Relaxed structures: CdSe0.625Te0.375/MgSe on ZnTe(001)

Each layer is strained to the substrate's lattice, and an alloy is one quasirandom cell.

A superlattice of the two layers (Cd24Mg24Se41Te7), relaxed in r2SCAN:
96
Lattice="8.6083 0 0 0 8.6083 0 0 0 36.6485" pbc="T T T"
Cd 0 0.026 0.835
Cd 0 4.278 0.865
Cd 4.304 4.304 0.918
Cd 4.304 8.607 0.892
Se 2.132 0.023 2.408
Se 6.477 0.023 2.408
Se 2.133 4.28 2.455
Se 6.476 4.28 2.455
Cd 2.076 6.473 3.947
Cd 6.532 6.473 3.947
Cd 2.15 2.131 4.033
Cd 6.458 2.131 4.033
Se 0 2.101 5.593
Se 4.304 2.082 5.59
Se 0 6.516 5.595
Te 4.304 6.504 5.631
Cd 0 4.311 7.055
Cd 4.304 4.184 7.176
Cd 0 0.006 7.256
Cd 4.304 0.099 7.381
Se 2.114 0.043 8.889
Se 6.495 0.043 8.889
Te 2.113 4.266 8.89
Te 6.496 4.266 8.89
Cd 2.158 6.549 10.503
Cd 6.451 6.549 10.503
Cd 2.057 2.063 10.624
Cd 6.551 2.063 10.624
Se 0 2.117 12.288
Te 4.304 2.119 12.296
Te 0 6.482 12.286
Te 4.304 6.483 12.3
Cd 0 4.204 13.925
Cd 0 0.091 13.989
Cd 4.304 0 14.12
Cd 4.304 4.299 14.058
Se 2.108 0.044 15.605
Se 6.501 0.044 15.605
Se 2.107 4.257 15.558
Se 6.501 4.257 15.558
Cd 2.032 6.441 17.071
Cd 6.576 6.441 17.071
Cd 2.144 2.165 17.212
Cd 6.465 2.165 17.211
Te 4.304 6.449 18.701
Se 0 2.16 18.786
Se 4.304 2.159 18.768
Se 0 6.45 18.778
Mg 0 0.002 20.202
Mg 0 4.303 20.215
Mg 4.304 0.096 20.287
Mg 4.304 4.211 20.299
Se 2.13 0.016 21.68
Se 6.478 0.016 21.68
Se 2.13 4.289 21.687
Se 6.478 4.289 21.687
Mg 2.133 2.15 23.133
Mg 6.475 2.15 23.133
Mg 2.149 6.459 23.101
Mg 6.459 6.459 23.101
Se 4.304 2.152 24.538
Se 0 6.457 24.538
Se 4.304 6.457 24.529
Se 0 2.152 24.575
Mg 0 4.313 25.983
Mg 4.304 4.307 25.969
Mg 0 8.6 25.983
Mg 4.304 8.607 25.969
Se 2.155 4.307 27.404
Se 6.453 4.307 27.404
Se 2.155 8.607 27.403
Se 6.453 8.607 27.403
Mg 2.152 2.152 28.833
Mg 6.456 2.152 28.833
Mg 2.152 6.457 28.835
Mg 6.456 6.457 28.835
Se 0 2.152 30.263
Se 4.304 2.152 30.262
Se 0 6.458 30.262
Se 4.304 6.458 30.258
Mg 0 0 31.698
Mg 0 4.306 31.694
Mg 4.304 4.309 31.687
Mg 4.304 8.606 31.692
Se 2.156 4.311 33.116
Se 6.452 4.311 33.116
Se 2.156 8.603 33.124
Se 6.452 8.603 33.124
Mg 2.174 2.157 34.539
Mg 6.434 2.157 34.539
Mg 2.156 6.453 34.564
Mg 6.452 6.453 34.564
Se 0 2.162 35.919
Se 4.304 2.16 35.982
Se 0 6.447 35.973
Se 4.304 6.447 35.988
